Relaxed structures from a DFT study of these cases:
- an O vacancy near the interface of amorphous HfO2 on amorphous InGa3Zn2O8
- an O vacancy with added 2 H near the interface of amorphous HfO2 on amorphous InGa3Zn2O8

They can include metastable forms and reference structures, such as a clean host or a free molecule. Learned potentials proposed many of the starting structures, and made any amorphous part.

A periodic cell (Ga30H2Hf40In10O159Zn20, charge +4), relaxed in r2SCAN:
261
Lattice="11 0 0 0 11 0 0 0 25.96" pbc="T T T"
Ga 0.81 4.87 0.235
O 6.242 8.607 0.273
H 8.068 3.639 0.448
O 4.399 0.01 0.454
O 0.667 1.316 0.463
O 4.499 5.844 0.605
Ga 1.806 9.246 0.619
Zn 4.674 1.923 0.849
O 3.5 8.498 0.84
O 0.373 8.095 0.961
O 10.199 5.817 1.072
In 9.979 2.363 1.338
O 1.826 5.476 1.703
Zn 7.3 1.039 1.802
O 7.114 5.619 1.848
Zn 6.934 7.667 1.938
Ga 4.742 9.734 1.872
In 9.959 9.695 1.909
O 1.191 10.33 2.016
O 3.15 2.071 2.083
Ga 1.514 1.239 2.204
O 8.814 7.914 2.275
O 9.274 0.676 2.386
O 5.88 2.205 2.434
In 3.61 6.636 2.396
Ga 0.619 6.769 2.376
O 8.708 3.555 2.513
Ga 8.914 5.48 2.547
O 6.443 10.432 2.525
O 0.601 2.983 2.555
Zn 2.669 3.822 2.742
Zn 6.058 4.142 2.878
O 5.22 7.956 2.905
O 1.943 7.883 3.042
O 3.703 10.353 3.314
O 4.288 4.814 3.409
Zn 4.361 1.257 3.566
O 10.623 5.794 3.596
Ga 1.95 9.685 3.713
Ga 0.246 4.101 4.036
O 10.25 9.54 4.008
O 1.274 0.703 4.094
Zn 8.256 2.719 4.269
O 8.225 6.007 4.261
Ga 6.853 10.502 4.304
In 9.025 7.913 4.543
O 1.952 4.235 4.614
In 10.211 0.541 4.659
O 6.664 3.644 4.823
Ga 5.422 7.797 4.755
O 7.086 8.78 4.845
O 3.477 6.803 4.898
O 8.12 0.799 4.998
O 3.777 2.128 5.138
O 10.134 2.996 5.053
Ga 3.541 4.975 5.22
O 1.753 9.267 5.515
O 5.739 0.208 5.601
Ga 7.283 5.197 5.587
O 5.908 6.35 5.743
In 2.064 1.354 6
Zn 5.211 2.881 6.129
Ga 2.774 7.908 6.16
O 4.578 8.603 6.34
O 9.835 7.895 6.451
O 0.024 0.343 6.602
Zn 0.163 9.273 6.724
Ga 7.238 0.642 6.859
Ga 10.543 3.437 6.875
O 4.204 4.458 6.852
Ga 4.729 10.34 6.913
O 1.234 2.794 7.232
O 8.082 5.1 7.229
O 10.671 5.218 7.187
O 3.106 0.054 7.348
O 6.476 2.233 7.425
Zn 5.732 7.208 7.433
Ga 9.233 6.586 7.611
O 9.343 2.366 7.739
O 2.032 7.448 7.744
O 8.56 10.62 7.702
O 6.103 10.524 8.123
Ga 10.033 0.646 8.236
O 7.505 7.573 8.187
Zn 0.973 5.86 8.36
In 7.794 3.526 8.664
O 0.482 9.815 8.661
Ga 4.266 4.646 8.786
Ga 7.599 9.344 8.798
O 4.59 6.631 8.87
Ga 2.289 10.355 8.885
Zn 1.8 2.67 9.01
Zn 5.48 1.591 9.091
O 3.83 2.844 9.127
O 10.271 6.872 9.225
O 6.088 4.591 9.515
Ga 2.913 7.39 9.46
O 3.591 9.182 9.476
O 2.429 5.456 9.613
O 1.976 0.792 9.94
Ga 10.798 8.702 10.031
O 9.93 0.952 10.084
O 7.176 2.018 10.052
O 9.005 9.287 10.129
In 6.367 6.607 10.171
O 6.445 8.884 10.338
O 8.882 4.157 10.466
O 4.832 0.619 10.592
O 1.437 7.879 10.607
O 1.137 3.146 10.731
Ga 9.574 5.875 10.694
Ga 4.871 9.824 10.751
Ga 8.305 0.912 11.009
Zn 0.54 0.462 11.157
In 3.384 1.968 11.179
O 8.157 6.868 11.168
Ga 1.867 4.779 11.432
Zn 7.234 3.476 11.54
O 3.581 4.007 11.659
O 0.005 5.339 11.687
Ga 7.954 8.809 11.66
O 5.103 6.703 11.829
O 0.135 9.617 11.854
In 10.276 3.136 12.002
O 7.654 10.667 12.189
O 4.547 9.355 12.445
O 8.341 2.089 12.49
Ga 4.742 5.083 12.502
Ga 1.172 8.058 12.504
O 0.014 1.306 12.833
O 2.132 6.344 12.837
O 2.87 0.961 12.921
O 6.243 4.141 12.966
Zn 5.717 8.012 13.231
O 1.319 3.755 13.301
O 10.606 7.432 13.395
O 7.605 8.245 13.355
Zn 10.377 10.415 13.455
Zn 3.464 10.227 13.667
O 9.722 4.197 13.8
Hf 0.244 5.542 13.856
Hf 7.405 0.815 14.074
Hf 1.599 1.984 14.077
O 2.119 8.643 14.082
O 4.288 5.263 14.342
Zn 8.93 7.497 14.529
O 5.724 2.037 14.686
Hf 3.164 6.925 14.717
O 8.914 10.698 14.717
Hf 5.706 4.027 15.021
O 4.902 7.954 14.989
O 0.489 10.772 15.066
O 8.463 2.159 15.328
O 6.101 10.636 15.298
O 1.639 5.67 15.376
O 3.055 2.511 15.487
O 7.278 5.096 15.593
O 10.039 5.994 15.595
O 3.281 10.617 15.554
O 0.44 2.178 15.753
Hf 9.083 4.134 15.772
Hf 9.929 0.872 16.089
Hf 4.58 1.034 16.092
O 7.914 7.945 16.14
Hf 1.547 9.475 16.144
Hf 6.129 8.884 16.436
O 2.66 7.675 16.618
O 10.959 8.144 16.718
O 5.38 3.946 17.028
O 10.905 4.137 17.03
Hf 1.798 3.032 17.131
Hf 0.642 6.237 17.059
O 10.045 10.421 17.519
O 5.881 1.214 17.646
O 5.427 7.187 17.561
O 8.398 4.291 17.713
Hf 9.091 8.525 17.725
Hf 6.791 5.629 17.794
O 3.428 1.9 17.889
O 9.474 1.863 17.892
O 7.436 9.714 17.941
O 2.101 10.129 17.906
O 2.123 4.848 18.039
O 4.907 9.7 18.016
Hf 3.639 8.076 18.425
O 0.974 1.871 18.602
O 8.197 6.863 18.663
Hf 5.202 2.87 18.794
Hf 9.999 3.674 18.862
O 10.709 5.78 18.901
O 1.596 7.527 19
Hf 6.311 10.935 19.21
Hf 9.982 0.456 19.252
Hf 2.558 0.553 19.294
O 6.01 4.779 19.436
O 10.065 8.465 19.564
O 3.776 6.474 19.699
O 6.829 2.116 19.822
Hf 1.718 5.645 19.925
O 4.515 0.965 20.022
O 3.155 9.396 20.121
O 8.284 10.813 20.144
O 0.687 10.819 20.164
O 8.784 4.55 20.259
O 4.059 3.487 20.408
O 0.625 3.955 20.391
Hf 9.416 6.519 20.393
O 9.71 2.118 20.541
Hf 0.911 8.804 20.494
O 6.077 9.807 21.052
O 2.225 1.649 21.168
Hf 4.672 5.343 21.163
Hf 7.584 3.263 21.254
O 0.33 6.837 21.285
O 7.991 7.679 21.312
Hf 0.434 2.362 21.55
O 2.575 5.662 21.786
Hf 4.274 9.043 21.819
Hf 8.072 9.611 21.762
Hf 4.074 2.045 21.926
O 10.23 9.51 21.95
O 6.573 4.887 21.986
O 5.251 7.195 22.015
O 2.137 8.517 22.249
O 6.115 2.128 22.482
O 9.106 5.705 22.5
O 4.033 10.98 22.498
O 4.148 3.99 22.904
Hf 7.195 6.625 22.899
O 8.464 2.952 23.146
Hf 1.5 6.817 23.074
H 5.754 0.112 23.232
O 0.291 3.524 23.201
O 0.324 0.958 23.3
O 8.597 10.736 23.503
O 7.194 8.632 23.564
Hf 10.572 10.15 23.748
Hf 9.576 4.464 23.98
O 4.25 8.964 23.968
O 3.011 1.722 24.069
O 0.061 8.181 24.075
O 5.929 0.214 24.19
Hf 6.922 2.165 24.35
O 5.767 6.004 24.423
O 3.038 6.458 24.406
Hf 3.608 10.823 24.516
O 0.218 5.826 24.641
Hf 1.15 2.227 24.691
Hf 4.015 4.555 24.763
O 8.399 6.317 24.82
O 1.735 10.168 24.988
Hf 7.408 9.928 25.079
O 5.343 3.031 25.346
Hf 4.619 7.509 25.273
O 7.924 3.784 25.459
O 2.237 3.871 25.453
Hf 9.991 7.332 25.533
O 10.572 3.489 25.653
O 9.326 9.407 25.716
O 7.671 0.925 25.859
Zn 6.862 5.486 25.934

A periodic cell (Ga30H2Hf40In10O159Zn20, charge +4), relaxed in r2SCAN:
261
Lattice="11 0 0 0 11 0 0 0 25.96" pbc="T T T"
O 6.282 8.629 0.229
Ga 0.797 4.848 0.251
O 0.543 1.287 0.427
O 4.404 0.03 0.474
Ga 1.795 9.253 0.648
O 4.413 5.872 0.662
Zn 4.62 1.944 0.87
O 3.5 8.547 0.861
O 0.329 8.139 0.981
O 10.168 5.826 1.075
In 9.791 2.425 1.244
O 1.782 5.495 1.717
Zn 7.242 1.063 1.786
O 7.091 5.636 1.827
Zn 6.917 7.658 1.907
Ga 4.691 9.774 1.921
In 9.949 9.76 1.885
O 1.171 10.37 2.009
O 3.07 2.076 2.068
Ga 1.399 1.293 2.165
O 8.783 8.015 2.233
O 9.223 0.711 2.372
Ga 0.578 6.793 2.383
O 5.829 2.212 2.454
O 0.49 3.006 2.47
In 3.573 6.649 2.474
O 6.409 10.449 2.517
O 8.688 3.577 2.608
Ga 8.873 5.469 2.552
Zn 2.635 3.839 2.712
Zn 6.041 4.154 2.865
O 5.209 7.98 2.91
O 1.904 7.926 3.029
O 4.256 4.793 3.414
O 3.662 10.382 3.355
Zn 4.29 1.294 3.573
O 10.58 5.812 3.601
Ga 1.889 9.733 3.723
Ga 0.184 4.088 3.979
O 10.266 9.582 3.993
O 1.236 0.752 4.085
O 8.164 6.086 4.231
Zn 8.223 2.735 4.321
Ga 6.83 10.55 4.291
In 9.028 7.962 4.514
O 1.891 4.187 4.578
In 10.186 0.581 4.661
O 6.636 3.684 4.834
Ga 5.465 7.85 4.75
O 3.392 6.756 4.882
O 7.097 8.838 4.854
O 8.096 0.818 5.013
O 10.12 2.996 5.064
O 3.752 2.179 5.151
Ga 3.474 4.931 5.214
O 1.725 9.282 5.518
O 5.704 0.238 5.588
Ga 7.259 5.246 5.573
O 5.874 6.388 5.737
In 2.035 1.394 5.994
Zn 5.205 2.911 6.135
Ga 2.739 7.9 6.126
O 4.542 8.615 6.295
O 9.81 7.926 6.438
O 0.002 0.371 6.608
Zn 0.143 9.299 6.727
Ga 7.204 0.641 6.862
Ga 10.535 3.469 6.87
O 4.173 4.476 6.853
Ga 4.692 10.351 6.884
O 1.223 2.828 7.242
O 8.07 5.122 7.209
O 10.658 5.25 7.175
O 3.081 0.079 7.335
O 6.463 2.241 7.429
Zn 5.696 7.233 7.431
Ga 9.219 6.609 7.596
O 2.021 7.461 7.732
O 8.538 10.652 7.723
O 9.341 2.405 7.753
O 6.076 10.509 8.093
Ga 10.015 0.681 8.239
O 7.483 7.586 8.18
Zn 0.96 5.88 8.353
In 7.778 3.55 8.66
O 0.471 9.827 8.662
Ga 4.242 4.664 8.781
Ga 7.582 9.355 8.794
O 4.573 6.653 8.875
Ga 2.275 10.376 8.875
Zn 1.784 2.685 9.018
Zn 5.469 1.613 9.089
O 3.817 2.857 9.127
O 10.255 6.887 9.219
Ga 2.895 7.409 9.447
O 6.071 4.61 9.495
O 3.573 9.2 9.47
O 2.416 5.466 9.606
O 1.967 0.805 9.943
Ga 10.786 8.711 10.027
O 9.926 0.971 10.092
O 7.164 2.039 10.057
O 8.992 9.303 10.128
In 6.359 6.618 10.162
O 6.43 8.894 10.334
O 8.869 4.17 10.47
O 4.826 0.626 10.579
O 1.424 7.881 10.602
O 1.136 3.159 10.745
Ga 9.566 5.885 10.693
Ga 4.854 9.832 10.746
Ga 8.292 0.92 11
Zn 0.535 0.47 11.163
In 3.386 1.982 11.17
O 8.149 6.881 11.165
Ga 1.869 4.802 11.432
Zn 7.248 3.484 11.559
O 3.583 4.022 11.652
O 10.995 5.348 11.69
Ga 7.938 8.822 11.654
O 5.12 6.698 11.84
O 0.133 9.621 11.85
In 10.283 3.132 12.002
O 7.621 10.682 12.178
O 4.528 9.354 12.44
O 8.36 2.087 12.489
Ga 4.755 5.077 12.507
Ga 1.173 8.062 12.502
O 2.128 6.352 12.829
O 2.906 0.985 12.929
O 0.05 1.311 12.858
O 6.237 4.114 12.988
Zn 5.712 8.02 13.23
O 1.338 3.781 13.308
O 10.607 7.444 13.409
O 7.6 8.263 13.352
Zn 10.385 10.408 13.452
Zn 3.457 10.231 13.671
O 9.731 4.186 13.804
Hf 0.239 5.547 13.858
Hf 7.407 0.814 14.066
Hf 1.645 2.021 14.073
O 2.125 8.637 14.087
O 4.282 5.258 14.343
Zn 8.939 7.53 14.521
O 5.736 2.024 14.711
Hf 3.168 6.923 14.717
O 8.903 10.685 14.697
Hf 5.676 4.01 15.048
O 4.91 7.946 14.994
O 0.453 10.688 15.082
O 8.487 2.147 15.315
O 6.102 10.622 15.306
O 1.642 5.673 15.368
O 3.101 2.533 15.506
O 7.261 5.071 15.611
O 10.042 5.975 15.605
O 3.259 10.627 15.557
O 0.504 2.106 15.762
Hf 9.072 4.123 15.771
Hf 9.942 0.842 16.069
Hf 4.597 1.003 16.11
O 7.942 7.945 16.139
Hf 1.553 9.446 16.162
Hf 6.143 8.866 16.439
O 2.679 7.656 16.63
O 10.972 8.106 16.764
O 10.921 4.095 17.02
O 5.381 3.943 17.066
Hf 0.644 6.193 17.058
Hf 1.819 2.986 17.15
O 10.042 10.388 17.505
O 5.451 7.175 17.578
O 5.908 1.207 17.654
O 8.408 4.265 17.721
Hf 9.101 8.491 17.744
Hf 6.794 5.598 17.819
O 9.508 1.845 17.863
O 3.445 1.862 17.91
O 2.114 10.09 17.927
O 2.136 4.817 18.041
O 4.907 9.702 17.992
O 7.44 9.672 17.962
Hf 3.656 8.067 18.437
O 0.99 1.802 18.616
O 8.222 6.825 18.667
Hf 5.215 2.842 18.819
Hf 10.014 3.643 18.86
O 10.724 5.754 18.909
O 1.615 7.511 19.038
Hf 10.053 0.447 19.22
Hf 6.342 10.926 19.214
Hf 2.599 0.501 19.323
O 6.049 4.742 19.481
O 10.034 8.464 19.635
O 3.81 6.456 19.712
O 6.85 2.084 19.835
Hf 1.744 5.617 19.928
O 4.551 0.944 20.037
O 3.195 9.387 20.137
O 8.338 10.815 20.116
O 0.712 10.776 20.206
O 8.81 4.512 20.273
O 4.09 3.468 20.446
O 0.659 3.923 20.383
Hf 9.43 6.465 20.413
O 9.765 2.088 20.495
Hf 0.925 8.767 20.53
O 6.124 9.763 21.021
O 2.263 1.615 21.176
Hf 4.692 5.329 21.197
Hf 7.582 3.245 21.26
O 0.341 6.79 21.305
O 7.961 7.597 21.291
Hf 0.469 2.325 21.539
Hf 8.154 9.523 21.648
O 2.605 5.625 21.785
Hf 4.315 9.029 21.837
Hf 4.096 2.039 21.97
O 6.592 4.87 22.046
O 5.277 7.181 22.062
O 10.264 9.433 22.052
O 2.172 8.472 22.249
O 6.128 2.157 22.525
O 9.082 5.672 22.528
O 4.078 10.962 22.513
O 8.601 2.736 23.016
O 4.157 3.982 22.95
Hf 7.203 6.614 22.953
H 8.838 0.872 23.13
Hf 1.529 6.767 23.087
O 0.346 3.473 23.194
H 5.817 0.143 23.261
O 0.34 0.919 23.305
O 8.648 10.939 23.374
O 7.357 8.752 23.499
Hf 10.717 10.083 23.838
Hf 9.575 4.365 23.945
O 4.294 8.941 23.991
O 3.034 1.694 24.083
O 0.209 8.141 24.131
O 5.949 0.222 24.226
Hf 6.954 2.262 24.404
O 3.055 6.447 24.415
O 5.783 6.003 24.505
Hf 3.655 10.801 24.531
O 0.197 5.78 24.629
Hf 1.16 2.205 24.701
Hf 4.025 4.558 24.811
O 8.366 6.468 24.822
O 1.745 10.166 24.991
Hf 7.393 9.931 25.09
O 7.992 3.818 25.197
Hf 4.615 7.483 25.338
O 5.353 3.065 25.42
O 2.246 3.85 25.488
Hf 10.018 7.301 25.52
O 10.591 3.486 25.628
O 9.388 9.469 25.558
O 7.727 0.947 25.851
Zn 7.024 5.328 25.913

A periodic cell (Ga30H2Hf40In10O159Zn20, charge +4), relaxed in r2SCAN:
261
Lattice="11 0 0 0 11 0 0 0 25.96" pbc="T T T"
O 7.959 1.232 0.015
O 6.234 8.694 0.239
Ga 0.663 4.827 0.273
O 0.493 1.276 0.388
O 4.162 0.03 0.628
Ga 1.784 9.317 0.623
O 4.338 5.907 0.688
O 3.442 8.524 0.926
Zn 4.54 1.914 0.957
O 10.091 5.815 1.027
O 0.325 8.151 0.982
In 9.67 2.323 1.123
O 1.708 5.506 1.71
O 7.056 5.616 1.742
Zn 7.206 1.081 1.836
Zn 6.892 7.654 1.863
In 9.929 9.761 1.881
Ga 4.618 9.769 1.995
O 1.14 10.387 2.01
O 2.987 2.098 2.123
Ga 1.319 1.311 2.16
O 8.757 8.018 2.209
O 0.382 3.007 2.387
Ga 0.536 6.813 2.39
O 9.217 0.681 2.465
O 5.766 2.192 2.505
O 8.609 3.533 2.535
Ga 8.815 5.424 2.511
In 3.513 6.67 2.525
O 6.361 10.457 2.519
Zn 2.575 3.879 2.679
Zn 5.994 4.149 2.845
O 5.192 7.972 2.923
O 1.837 7.918 3.098
O 4.214 4.785 3.403
O 3.61 10.357 3.449
Zn 4.209 1.28 3.619
O 10.508 5.795 3.559
Ga 1.805 9.732 3.751
Ga 0.123 4.06 3.921
O 10.299 9.531 3.993
O 1.181 0.756 4.092
O 8.088 6.075 4.174
Zn 8.187 2.716 4.282
Ga 6.799 10.549 4.292
O 1.822 4.174 4.543
In 9.019 7.924 4.483
In 10.132 0.549 4.642
O 6.605 3.668 4.822
Ga 5.486 7.848 4.755
O 7.104 8.841 4.849
O 3.339 6.702 4.892
O 8.053 0.807 5.033
O 10.069 2.994 5.036
O 3.697 2.205 5.181
Ga 3.417 4.872 5.21
O 5.661 0.222 5.588
Ga 7.234 5.229 5.551
O 1.703 9.277 5.557
O 5.861 6.38 5.739
In 1.993 1.355 5.999
Zn 5.186 2.899 6.138
Ga 2.714 7.871 6.119
O 4.523 8.584 6.286
O 9.772 7.894 6.423
O 10.956 0.342 6.602
Zn 0.102 9.271 6.726
Ga 10.508 3.455 6.837
Ga 7.165 0.613 6.867
O 4.147 4.464 6.855
Ga 4.663 10.32 6.879
O 1.188 2.805 7.233
O 8.052 5.099 7.185
O 10.64 5.23 7.169
O 3.062 0.06 7.34
O 6.431 2.216 7.434
Zn 5.67 7.205 7.437
Ga 9.201 6.58 7.591
O 9.313 2.393 7.727
O 2.026 7.416 7.738
O 8.503 10.627 7.733
O 6.043 10.475 8.095
Ga 9.973 0.675 8.218
O 7.462 7.551 8.198
Zn 0.956 5.842 8.339
In 7.759 3.524 8.637
O 0.47 9.766 8.659
Ga 4.226 4.63 8.783
Ga 7.569 9.323 8.806
O 4.569 6.618 8.891
Ga 2.261 10.331 8.866
Zn 1.774 2.641 8.999
Zn 5.444 1.58 9.099
O 3.801 2.825 9.134
O 10.247 6.852 9.216
O 6.065 4.573 9.502
Ga 2.889 7.372 9.453
O 3.564 9.166 9.476
O 2.409 5.424 9.604
O 1.954 0.763 9.931
O 7.162 1.995 10.037
Ga 10.786 8.659 10.024
O 9.907 0.938 10.07
O 8.996 9.258 10.135
In 6.356 6.587 10.169
O 8.873 4.139 10.448
O 6.432 8.873 10.353
O 4.816 0.602 10.607
O 1.42 7.83 10.618
O 1.127 3.112 10.73
Ga 9.568 5.853 10.692
Ga 4.845 9.803 10.747
Ga 8.287 0.89 11.003
Zn 0.509 0.413 11.127
In 3.346 1.939 11.185
O 8.148 6.842 11.179
Ga 1.862 4.744 11.416
Zn 7.223 3.449 11.503
O 3.576 3.98 11.665
O 0.005 5.315 11.688
Ga 7.953 8.778 11.669
O 5.104 6.672 11.84
O 0.14 9.573 11.873
In 10.259 3.116 11.987
O 7.66 10.639 12.194
O 4.527 9.317 12.442
O 8.322 2.069 12.485
Ga 4.733 5.053 12.514
Ga 1.17 8.011 12.519
O 10.974 1.265 12.798
O 2.831 0.916 12.921
O 6.271 4.141 12.938
O 2.15 6.306 12.857
Zn 5.717 7.989 13.224
O 1.321 3.7 13.291
O 10.612 7.377 13.429
O 7.61 8.222 13.377
Zn 10.406 10.386 13.462
Zn 3.435 10.188 13.655
O 9.736 4.168 13.804
Hf 0.284 5.488 13.865
Hf 7.419 0.765 14.066
Hf 1.53 1.912 14.073
O 2.11 8.593 14.117
O 4.353 5.219 14.375
Zn 8.927 7.409 14.529
O 5.716 2.011 14.662
Hf 3.198 6.879 14.741
O 8.955 10.654 14.714
Hf 5.838 4.008 14.986
O 4.941 7.903 15.003
O 0.593 10.86 15.068
O 8.435 2.1 15.342
O 6.128 10.593 15.269
O 1.7 5.598 15.397
O 2.964 2.356 15.514
O 7.429 5.022 15.59
O 10.133 5.898 15.633
O 3.335 10.518 15.562
O 0.274 2.316 15.683
Hf 9.244 4.001 15.81
Hf 9.945 0.845 16.082
Hf 4.601 0.978 16.054
O 7.95 7.814 16.186
Hf 1.572 9.457 16.166
Hf 6.173 8.844 16.43
O 2.698 7.637 16.647
O 0.004 8.087 16.724
O 5.454 3.989 17
Hf 1.815 2.999 17.139
Hf 0.702 6.189 17.071
O 10.996 4.114 17.157
O 10.196 10.367 17.465
O 5.945 1.211 17.561
O 5.487 7.159 17.599
O 8.517 4.278 17.73
Hf 6.928 5.616 17.716
Hf 9.155 8.495 17.729
O 9.542 1.82 17.901
O 3.511 1.95 17.915
O 7.532 9.721 17.864
O 2.191 10.066 17.923
O 4.968 9.677 17.97
O 2.203 4.819 18.075
Hf 3.717 8.046 18.443
O 1.064 1.722 18.523
Hf 5.302 2.831 18.712
O 8.283 6.857 18.701
Hf 10.042 3.633 18.94
O 10.761 5.798 18.961
O 1.675 7.542 19.06
Hf 10.164 0.387 19.211
Hf 6.423 10.959 19.173
Hf 2.729 0.496 19.282
O 6.358 4.645 19.38
O 10.111 8.549 19.61
O 6.933 2.046 19.745
O 3.833 6.388 19.754
Hf 1.739 5.646 19.931
O 4.654 0.914 19.95
O 3.267 9.392 20.139
O 8.408 10.829 20.081
O 0.738 3.903 20.349
O 0.854 10.842 20.273
O 8.88 4.514 20.382
Hf 9.438 6.528 20.446
O 9.985 2.011 20.486
Hf 0.987 8.806 20.544
O 4.628 3.493 20.624
Hf 7.212 3.54 21.039
O 6.165 9.806 20.952
O 2.497 1.748 21.057
O 0.344 6.854 21.326
O 8 7.711 21.327
Hf 4.558 5.466 21.418
Hf 0.683 2.268 21.498
Hf 8.151 9.64 21.68
H 9.246 2.386 21.817
O 2.535 5.618 21.838
Hf 4.378 9.164 21.851
Hf 4.218 2.087 22.089
O 6.503 5.093 22.09
O 5.236 7.309 22.105
O 10.26 9.523 22.08
O 2.192 8.519 22.259
O 4.181 0.053 22.554
O 6.226 2.276 22.601
O 8.761 2.806 22.584
O 9.072 5.833 22.598
Hf 7.196 6.768 23.016
O 0.465 3.472 23.125
O 4.114 4.03 23.066
Hf 1.498 6.854 23.131
H 8.779 0.961 23.163
O 0.401 0.949 23.255
O 8.634 0.033 23.431
O 7.245 8.899 23.483
Hf 9.681 4.346 23.751
Hf 10.735 10.145 23.877
O 4.275 8.996 24.029
O 3.065 1.744 24.095
O 0.196 8.192 24.149
O 3.016 6.495 24.435
Hf 6.771 2.284 24.535
O 5.731 6.074 24.535
O 0.13 5.795 24.601
Hf 3.767 10.872 24.575
O 5.915 0.364 24.663
Hf 1.176 2.213 24.704
O 7.942 3.927 24.788
Hf 3.945 4.64 24.943
O 8.229 6.772 24.897
O 1.764 10.22 24.968
Hf 7.338 10.026 25.09
Hf 4.594 7.552 25.384
O 10.504 3.465 25.53
O 2.171 3.872 25.542
Hf 9.985 7.348 25.532
O 5.288 3.13 25.573
O 9.39 9.553 25.577
Zn 7.09 5.362 25.817
